Relaxed crystal structures

Cu2ZrO4 (R-3m), relaxed in r2SCAN:
{"group": "R-3m", "cell": {"a": 3.227, "c": 29.244}, "sites": [["Cu", "6c", 0, 0, 0.4549], ["Zr", "3a", 0, 0, 0], ["O", "6c", 0, 0, 0.1177], ["O", "6c", 0, 0, 0.3662]]}

Cu2ZrO4 (P-1), relaxed in r2SCAN:
{"group": "P-1", "cell": {"a": 17.063, "b": 3.482, "c": 5.331, "alpha": 90.08, "beta": 103.13, "gamma": 90.9}, "sites": [["Zr", "2i", 0.0385, 0.2519, 0.2688], ["Zr", "2i", 0.1892, 0.7882, 0.7171], ["Cu", "2i", 0.2357, 0.4506, 0.2409], ["Cu", "2i", 0.3639, -0.0113, 0.3699], ["Cu", "2i", 0.3652, 0.4913, 0.8708], ["Cu", "1d", 0.5, 0, 0], ["Cu", "1h", 0.5, 0.5, 0.5], ["O", "2i", 0.0537, 0.7536, 0.0755], ["O", "2i", 0.0607, 0.7577, 0.5645], ["O", "2i", 0.177, 0.2804, -0.0864], ["O", "2i", 0.1648, 0.255, 0.4336], ["O", "2i", 0.2983, 0.7583, 0.0558], ["O", "2i", 0.2939, 0.7072, 0.5588], ["O", "2i", 0.433, 0.2735, 0.1869], ["O", "2i", 0.4315, 0.2138, 0.6818]]}

Cu2ZrO4 (P-1), relaxed in r2SCAN:
{"group": "P-1", "cell": {"a": 7.193, "b": 3.502, "c": 12.344, "alpha": 81.64, "beta": 93.18, "gamma": 89.82}, "sites": [["Zr", "2i", 0.0498, 0.6691, 0.1246], ["Zr", "2i", 0.6114, 0.2025, 0.1041], ["Cu", "2i", 0.8121, 0.8355, 0.3118], ["Cu", "2i", 0.3114, 0.8866, 0.2999], ["Cu", "2i", 0.5989, 0.2947, 0.4276], ["Cu", "2i", 0.1064, 0.2811, 0.4334], ["O", "2i", 0.8789, 0.231, 0.0403], ["O", "2i", 0.4628, 0.7153, 0.0706], ["O", "2i", 0.7799, 0.6483, 0.177], ["O", "2i", 0.1984, 0.1585, 0.1617], ["O", "2i", 0.0678, 0.6574, 0.3076], ["O", "2i", 0.5591, 0.0817, 0.2849], ["O", "2i", 0.3565, 0.5074, 0.4327], ["O", "2i", 0.8492, 1.0864, 0.4369]]}

Cu2ZrO4 (P-1), relaxed in r2SCAN:
{"group": "P-1", "cell": {"a": 41.372, "b": 3.509, "c": 5.304, "alpha": 90.09, "beta": 91.49, "gamma": 90.36}, "sites": [["Zr", "2i", 0.0292, 0.752, 0.6925], ["Zr", "2i", 0.0616, 0.255, 0.1801], ["Zr", "2i", 0.1201, 0.7578, 0.5627], ["Zr", "2i", 0.152, 0.2592, 1.05], ["Zr", "2i", 0.2117, 0.7914, 0.4106], ["Cu", "2i", 0.2308, 0.4533, 0.9044], ["Cu", "2i", 0.2821, 0.9863, 0.9408], ["Cu", "2i", 0.2824, 0.4883, 0.4397], ["Cu", "2i", 0.3368, 0.4873, 0.9587], ["Cu", "2i", 0.3366, -0.0124, 0.4585], ["Cu", "2i", 0.3911, -0.008, 0.974], ["Cu", "2i", 0.3911, 0.492, 0.4739], ["Cu", "2i", 0.4456, 0.4959, 0.9874], ["Cu", "2i", 0.4456, -0.0041, 0.4874], ["Cu", "1d", 0.5, 0, 0], ["Cu", "1h", 0.5, 0.5, 0.5], ["O", "2i", 0.024, 0.2519, 0.8934], ["O", "2i", 0.0216, 0.2516, 0.4068], ["O", "2i", 0.0667, 0.7549, 0.9794], ["O", "2i", 0.0692, 0.7552, 0.4657], ["O", "2i", 0.1146, 0.2574, 0.7635], ["O", "2i", 0.1124, 0.2594, 0.279], ["O", "2i", 0.1574, 0.7599, 0.8484], ["O", "2i", 0.1605, 0.766, 0.3356], ["O", "2i", 0.2071, 0.282, 0.6147], ["O", "2i", 0.2023, 0.256, 0.1406], ["O", "2i", 0.2558, 0.7471, 0.6759], ["O", "2i", 0.2538, 0.7167, 0.1822], ["O", "2i", 0.3097, 0.243, 0.7002], ["O", "2i", 0.3093, 0.2278, 0.1993], ["O", "2i", 0.3639, 0.7444, 0.7164], ["O", "2i", 0.3639, 0.7357, 0.2167], ["O", "2i", 0.4183, 0.2464, 0.7308], ["O", "2i", 0.4184, 0.2414, 0.2308], ["O", "2i", 0.4727, 0.7496, 0.7437], ["O", "2i", 0.4728, 0.7463, 0.2437]]}

Cu2ZrO4 (Imma), relaxed in r2SCAN:
{"group": "Imma", "cell": {"a": 6.313, "b": 5.878, "c": 8.726}, "sites": [["Cu", "4e", 0, 0.25, 0.0901], ["Cu", "4b", 0, 0, 0.5], ["Zr", "4d", 0.25, 0.25, 0.75], ["O", "8h", 0, 0.9807, 0.2281], ["O", "8i", 0.2861, 0.25, 0.9929]]}

Cu2ZrO4 (P2), relaxed in r2SCAN:
{"group": "P2", "cell": {"a": 44.766, "b": 5.244, "c": 3.579, "beta": 90.25}, "sites": [["Zr", "1a", 0, 0, 0], ["Zr", "2e", 0.0411, 0.4956, 0.5022], ["Zr", "2e", 0.0792, -0.0116, 0.0042], ["Zr", "2e", 0.1241, 0.4599, 0.5058], ["Zr", "2e", 0.1583, -0.0572, 0.0056], ["Zr", "2e", 0.2093, 0.3386, 0.5491], ["Cu", "2e", 0.2288, 0.8256, 0.2026], ["Cu", "2e", 0.2751, -0.1394, 0.7388], ["Cu", "2e", 0.2753, 0.3588, 0.2436], ["Cu", "2e", 0.3249, -0.1287, 0.24], ["Cu", "2e", 0.3247, 0.3713, 0.7399], ["Cu", "2e", 0.3751, -0.1211, 0.7429], ["Cu", "2e", 0.3752, 0.3788, 0.2437], ["Cu", "2e", 0.4248, -0.1171, 0.2462], ["Cu", "2e", 0.4248, 0.3829, 0.7455], ["Cu", "2e", 0.4752, -0.1152, 0.7483], ["Cu", "2e", 0.4752, 0.3848, 0.249], ["O", "1b", 0, 0.3071, 0.5], ["O", "1b", 0, 0.8065, 0.5], ["O", "2e", 0.0403, 0.1961, 0.0023], ["O", "2e", 0.0402, 0.6955, 0.0021], ["O", "2e", 0.0812, 0.296, 0.5047], ["O", "2e", 0.0798, 0.7972, 0.5041], ["O", "2e", 0.1214, 0.1684, 0.0078], ["O", "2e", 0.1207, 0.6617, 0.0057], ["O", "2e", 0.1637, 0.2443, 0.5126], ["O", "2e", 0.16, 0.7499, 0.5076], ["O", "2e", 0.2027, 0.0617, -0.0085], ["O", "2e", 0.2055, 0.5419, 0.036], ["O", "2e", 0.2488, 0.1042, 0.463], ["O", "2e", 0.2507, 0.597, 0.5085], ["O", "2e", 0.2998, 0.1155, -0.0231], ["O", "2e", 0.3001, 0.6162, 0.0004], ["O", "2e", 0.3499, 0.1257, 0.4846], ["O", "2e", 0.35, 0.6253, 0.4996], ["O", "2e", 0.4, 0.1311, -0.0095], ["O", "2e", 0.4, 0.6311, -0.0015], ["O", "2e", 0.45, 0.1341, 0.4954], ["O", "2e", 0.45, 0.634, 0.4992], ["O", "1c", 0.5, 0.135, 0], ["O", "1c", 0.5, 0.635, 0]]}

Cu2ZrO4 (I41/a), relaxed in r2SCAN+rVV10:
{"group": "I4_1/a", "origin": 2, "cell": {"a": 5.463, "c": 9.458}, "sites": [["Zr", "4b", 0, 0.25, 0.625], ["Cu", "8c", 0, 0, 0], ["O", "16f", 0.1574, 0.9345, 0.1818]]}

Cu2ZrO4 (P-1), relaxed in r2SCAN:
{"group": "P-1", "cell": {"a": 6.535, "b": 5.59, "c": 3.095, "alpha": 100.14, "beta": 86.13, "gamma": 55.05}, "sites": [["Zr", "1a", 0, 0, 0], ["Cu", "1f", 0.5, 0, 0.5], ["Cu", "1g", 0, 0.5, 0.5], ["O", "2i", 0.2689, 0.1044, 0.0661], ["O", "2i", 0.8386, 0.3125, 0.6212]]}
